Relaxed crystal structures

Pd13Si2 (P-1), relaxed in r2SCAN:
{"group": "P-1", "cell": {"a": 5.011, "b": 6.467, "c": 7.448, "alpha": 68.97, "beta": 79.75, "gamma": 81.07}, "sites": [["Pd", "1a", 0, 0, 0], ["Pd", "2i", 0.0469, 0.4291, 0.698], ["Pd", "2i", 0.2324, 0.1763, 0.2182], ["Pd", "2i", 0.2489, 0.5978, 0.9467], ["Pd", "2i", 0.2483, 0.0018, 0.6319], ["Pd", "2i", 0.456, 0.3814, 0.3972], ["Pd", "2i", 0.487, 0.7998, 0.1461], ["Si", "2i", 0.1761, 0.7834, 0.4293]]}
